Relaxed surfaces of SrPtP (P213)

Miller indices refer to the conventional cell with roughly a = 6.4 Å. A slab's termination, or an adsorbate's site, needn't be the most stable one. Unless it was free, the lattice is the bulk crystal's, which may come from another functional.

A (110) slab with H added as an adsorbate (1 H, 8 P, 8 Pt and 8 Sr atoms), relaxed in RPBE with the first 13 atoms held:
25
Lattice="6.4894 0 0 0 9.1774 0 0 0 24.1319" pbc="T T F"
Sr 4.013 6.73 6.61
Sr 2.474 1.43 7.38
P 4.336 3.864 7.423
Pt 0.6 7.807 7.656
P 5.311 0.06 7.925
Pt 5.854 2.286 8.258
Pt 2.624 4.518 8.906
P 2.197 6.828 8.995
Sr 5.875 5.493 9.627
Pt 3.891 8.379 9.619
P 1.065 2.958 9.714
Sr 0.701 9.141 10.656
Sr 3.945 2.33 10.976
P 4.338 8.501 11.919
Pt 0.61 3.122 12.006
Sr 2.631 5.955 12.01
P 5.388 4.61 12.621
Pt 5.862 6.899 12.734
Pt 2.608 0.032 13.328
P 2.136 2.299 13.61
Pt 3.98 3.575 14.222
P 1.091 7.623 14.179
Sr 5.75 0.877 14.27
Sr 0.723 4.733 15.044
H 4.934 3.633 15.636

A (110) slab with N added as an adsorbate (1 N, 8 P, 8 Pt and 8 Sr atoms), relaxed in RPBE with the first 13 atoms held:
25
Lattice="6.4894 0 0 0 9.1774 0 0 0 24.1319" pbc="T T F"
Sr 4.013 6.73 6.61
Sr 2.474 1.43 7.38
P 4.336 3.864 7.423
Pt 0.6 7.807 7.656
P 5.311 0.06 7.925
Pt 5.854 2.286 8.258
Pt 2.624 4.518 8.906
P 2.197 6.828 8.995
Sr 5.875 5.493 9.627
Pt 3.891 8.379 9.619
P 1.065 2.958 9.714
Sr 0.701 9.141 10.656
Sr 3.945 2.33 10.976
P 4.301 8.522 11.893
Pt 0.626 3.047 12.046
Sr 2.585 5.951 12.031
P 5.393 4.705 12.477
Pt 5.891 7.007 12.735
Pt 2.573 9.075 13.392
P 2.156 2.121 13.787
Pt 3.87 3.601 13.827
P 1.067 7.579 14.316
Sr 5.538 0.742 14.398
N 0.695 2.557 14.391
Sr 0.267 4.798 15.103

A (110) slab with N added as an adsorbate (1 N, 8 P, 8 Pt and 8 Sr atoms), relaxed in RPBE with the first 13 atoms held:
25
Lattice="6.4894 0 0 0 9.1774 0 0 0 24.1319" pbc="T T F"
Sr 4.013 6.73 6.61
Sr 2.474 1.43 7.38
P 4.336 3.864 7.423
Pt 0.6 7.807 7.656
P 5.311 0.06 7.925
Pt 5.854 2.286 8.258
Pt 2.624 4.518 8.906
P 2.197 6.828 8.995
Sr 5.875 5.493 9.627
Pt 3.891 8.379 9.619
P 1.065 2.958 9.714
Sr 0.701 9.141 10.656
Sr 3.945 2.33 10.976
P 4.276 8.557 11.929
Pt 0.708 3.101 12.011
Sr 2.606 5.934 12.286
P 5.5 4.635 12.628
Pt 5.837 6.969 12.727
Pt 2.525 0.125 13.307
P 1.941 2.317 13.923
Pt 3.935 3.501 13.914
Sr 5.638 0.922 14.249
P 1.045 7.727 14.231
N 1.845 6.484 14.842
Sr 0.458 4.613 15.227

A (110) slab with N added as an adsorbate (1 N, 8 P, 8 Pt and 8 Sr atoms), relaxed in RPBE with the first 13 atoms held:
25
Lattice="6.4894 0 0 0 9.1774 0 0 0 24.1319" pbc="T T F"
Sr 4.013 6.73 6.61
Sr 2.474 1.43 7.38
P 4.336 3.864 7.423
Pt 0.6 7.807 7.656
P 5.311 0.06 7.925
Pt 5.854 2.286 8.258
Pt 2.624 4.518 8.906
P 2.197 6.828 8.995
Sr 5.875 5.493 9.627
Pt 3.891 8.379 9.619
P 1.065 2.958 9.714
Sr 0.701 9.141 10.656
Sr 3.945 2.33 10.976
P 4.314 8.529 11.919
Pt 0.667 3.081 12.028
Sr 2.61 5.984 12.066
P 5.424 4.595 12.629
Pt 5.834 6.917 12.746
Pt 2.549 0.038 13.347
P 2.043 2.237 13.726
Pt 3.857 3.794 14.07
P 1.031 7.669 14.229
Sr 5.599 0.873 14.258
N 2.147 2.988 15.194
Sr 0.547 4.844 15.173

A (110) slab (8 P, 8 Pt and 8 Sr atoms), relaxed in RPBE with the first 13 atoms held:
24
Lattice="6.4894 0 0 0 9.1774 0 0 0 24.1319" pbc="T T F"
Sr 4.013 6.73 6.61
Sr 2.474 1.43 7.38
P 4.336 3.864 7.423
Pt 0.6 7.807 7.656
P 5.311 0.06 7.925
Pt 5.854 2.286 8.258
Pt 2.624 4.518 8.906
P 2.197 6.828 8.995
Sr 5.875 5.493 9.627
Pt 3.891 8.379 9.619
P 1.065 2.958 9.714
Sr 0.701 9.141 10.656
Sr 3.945 2.33 10.976
P 4.312 8.521 11.919
Pt 0.645 3.091 12.014
Sr 2.632 5.979 12.007
P 5.444 4.644 12.644
Pt 5.865 6.952 12.726
Pt 2.605 0.006 13.374
P 2.063 2.235 13.71
Pt 3.843 3.662 13.979
P 1.087 7.602 14.214
Sr 5.722 0.858 14.259
Sr 0.774 4.735 15.025
